Relaxed point defects in AgAsS2 (R-3)

Each is one defect in a periodic cell, named by the atoms that it adds and removes. Nearby atoms may have rearranged, and its site needn't be the most stable one. Unless it was free, the lattice is the bulk crystal's, which may come from another functional.

P in place of one S atom (Ag12As12PS23, charge +1), loosely relaxed in r2SCAN:
48
Lattice="6.9609 -4.0189 6.3194 -6.9609 -4.0189 6.3194 0 -8.0377 -6.3194" pbc="T T T"
As 1.463 -9.437 -3.722
As 0.469 -5.996 -3.696
As -1.939 -8.568 -3.571
S 4.111 -9.364 -1.653
Ag 1.164 -4.122 -0.272
S -3.902 -11.125 -0.241
Ag 2.859 -11.098 -0.103
Ag -4.005 -8.47 0.146
As 2.007 -7.54 0.247
As -1.417 -6.618 0.343
As -0.486 -10.049 0.36
S 1.47 -9.464 1.407
S 0.605 -6.092 1.362
S -1.84 -8.545 1.526
S 3.757 -7.043 1.525
S 5.474 -10.63 1.593
S -2.68 -5.297 1.645
S -0.552 -1.932 1.579
S -0.859 -11.793 1.708
P -4.811 -11.381 1.702
Ag -4.066 -6.984 3.023
Ag 2.924 -5.047 2.966
Ag -0.811 -4.148 2.954
Ag 1.265 -12.231 3.101
Ag -2.878 -11.078 3.242
Ag 4.106 -9.043 3.204
As -4.967 -3.468 4.071
S 2.715 -10.744 4.646
S -3.712 -9.009 4.622
S 4.916 -4.576 4.603
S 0.318 -14.122 4.712
S 5.892 -7.796 4.732
S -5.657 -5.564 4.714
S 1.045 -4.28 4.658
S -0.541 -9.922 4.777
S 1.993 -7.511 4.809
S -1.372 -6.557 4.8
As 1.417 -9.442 5.911
As -1.957 -8.534 5.909
As 0.576 -6.056 5.921
Ag -1.28 -12 6.241
Ag 4.017 -7.077 6.425
Ag -2.501 -5.281 6.667
S -4.239 -6.824 7.77
S 0.805 -12.143 7.853
S 3.221 -5.082 7.882
As -0.6 -10.035 9.798
As -1.541 -6.668 9.777

P in place of one S atom (Ag12As12PS23, atomic moments summing to 0.7 μB), relaxed in r2SCAN:
48
Lattice="6.9609 -4.0189 6.3194 -6.9609 -4.0189 6.3194 0 -8.0377 -6.3194" pbc="T T T"
As 0.624 -6.133 -3.724
As -1.945 -8.561 -3.521
As 1.451 -9.53 -3.409
S -0.999 -3.755 -1.553
S 4.251 -9.352 -1.519
Ag -3.991 -8.924 -0.27
Ag 2.887 -11.073 -0.098
Ag 1.158 -4.063 -0.111
As -0.483 -10.052 0.314
As 1.973 -7.497 0.309
As -1.443 -6.61 0.299
S 1.44 -9.448 1.424
S -1.961 -8.58 1.369
S 0.527 -6.117 1.431
S -0.931 -11.782 1.63
S 5.548 -10.641 1.637
S 3.734 -7.018 1.592
S -2.747 -5.346 1.58
S 2.717 -2.812 1.598
S -0.528 -1.942 1.72
P -4.772 -11.67 1.776
Ag -4.097 -7.084 2.99
Ag 1.195 -12.092 3.054
Ag 2.852 -5.087 3.107
Ag 4.147 -9.026 3.219
Ag -1.198 -4.001 3.232
Ag -2.919 -11.048 3.321
S -5.536 -5.473 4.548
S 0.546 -14.169 4.574
S 2.71 -10.69 4.631
S 5.017 -4.56 4.56
S -3.743 -9.007 4.725
S 0.976 -4.269 4.719
S -3.238 -3.012 4.723
S -0.59 -9.876 4.867
S 1.909 -7.455 4.92
S -1.506 -6.479 4.994
As 1.431 -9.441 5.967
As -2.009 -8.512 6.034
As 0.475 -5.98 6.06
Ag -1.168 -11.973 6.395
Ag 4.069 -7.042 6.402
Ag -3.221 -4.956 6.443
S 1.037 -12.337 7.726
S 3.243 -5.044 7.862
As -0.529 -10.052 9.777
As 1.961 -7.516 9.757
As -1.458 -6.603 9.798

P in place of one S atom (Ag24As24PS47, charge -1), relaxed in r2SCAN:
96
Lattice="-6.9609 12.0566 0 6.9609 12.0566 0 0 8.0377 -12.6387" pbc="T T T"
Ag -1.173 12.062 -12.481
Ag 4.06 17.033 -12.493
Ag -2.943 19.137 -12.487
As -0.53 22.1 -12.303
As 1.976 24.65 -12.313
As -1.461 25.529 -12.316
S 1.43 22.673 -11.236
S -1.962 23.576 -11.224
S 0.516 26.044 -11.213
S 1 11.751 -11.104
S -4.231 17.348 -11.08
S 3.184 19.073 -11.118
S -3.239 13.05 -11.012
S 4.217 14.747 -11.022
S -0.976 20.369 -10.996
P -4.99 20.576 -11.039
S 6.37 18.12 -10.931
S 5.48 21.513 -10.92
As 0.593 9.914 -9.856
As -5.524 18.702 -9.831
As 4.959 19.555 -9.849
Ag 2.841 13.003 -9.63
Ag -4.041 15.14 -9.634
Ag 1.199 20.036 -9.611
Ag -2.832 11.018 -9.351
Ag 5.769 16.122 -9.37
Ag -3.144 21.011 -9.437
As -0.544 14.073 -9.154
As 1.982 16.581 -9.151
As -1.442 17.525 -9.15
S 1.416 14.612 -8.068
S -1.946 15.567 -8.061
S -5.973 15.778 -7.951
S 0.549 17.99 -8.049
S 3.237 11.054 -7.908
S 2.71 21.375 -7.933
S -1.039 12.358 -7.826
S 3.725 17.031 -7.84
S -2.686 18.805 -7.826
S -0.547 22.168 -7.752
S 1.934 24.615 -7.747
S -1.433 25.545 -7.719
As 1.424 22.66 -6.649
As -1.97 23.578 -6.626
As 0.529 26.091 -6.645
Ag 1.175 12.003 -6.477
Ag -4.092 17.082 -6.489
Ag 2.925 19.108 -6.477
Ag -2.947 13.042 -6.173
Ag 4.078 15.057 -6.16
Ag -1.162 20.131 -6.179
As -0.534 6.038 -6.012
As 1.981 8.562 -6.013
As -1.447 9.466 -6.025
S 1.415 6.594 -4.924
S -1.951 7.516 -4.919
S 0.528 9.96 -4.912
S 2.703 13.337 -4.77
S -3.736 15.1 -4.789
S 1.009 19.783 -4.789
S -2.719 10.747 -4.716
S 5.958 16.368 -4.683
S -3.24 21.066 -4.687
S -0.538 14.141 -4.588
S 1.948 16.578 -4.567
S -1.421 17.507 -4.559
As 1.435 14.625 -3.471
As -1.987 15.535 -3.476
As 0.531 18.052 -3.471
Ag 2.929 11.063 -3.291
Ag -5.785 16.034 -3.275
Ag 2.868 21.102 -3.304
Ag -1.164 12.06 -3.06
Ag 4.041 17.048 -3.014
Ag -2.887 19.077 -3.008
As -4.993 12.584 -2.854
As 5.519 13.495 -2.841
As -0.527 22.125 -2.841
S 5.017 11.539 -1.739
S -6.427 13.986 -1.731
S 1.426 22.674 -1.749
S 1.007 11.745 -1.64
S -3.211 13.057 -1.612
S -4.249 17.359 -1.614
S 3.228 19.114 -1.626
S 4.247 14.781 -1.546
S -0.994 20.379 -1.543
S -0.546 6.098 -1.418
S 1.942 8.539 -1.402
S -1.439 9.489 -1.391
As 1.437 6.579 -0.31
As -1.989 7.509 -0.316
As 0.523 10.023 -0.312
Ag 2.904 13.05 -0.125
Ag -4.085 15.01 -0.097
Ag 1.165 20.101 -0.084
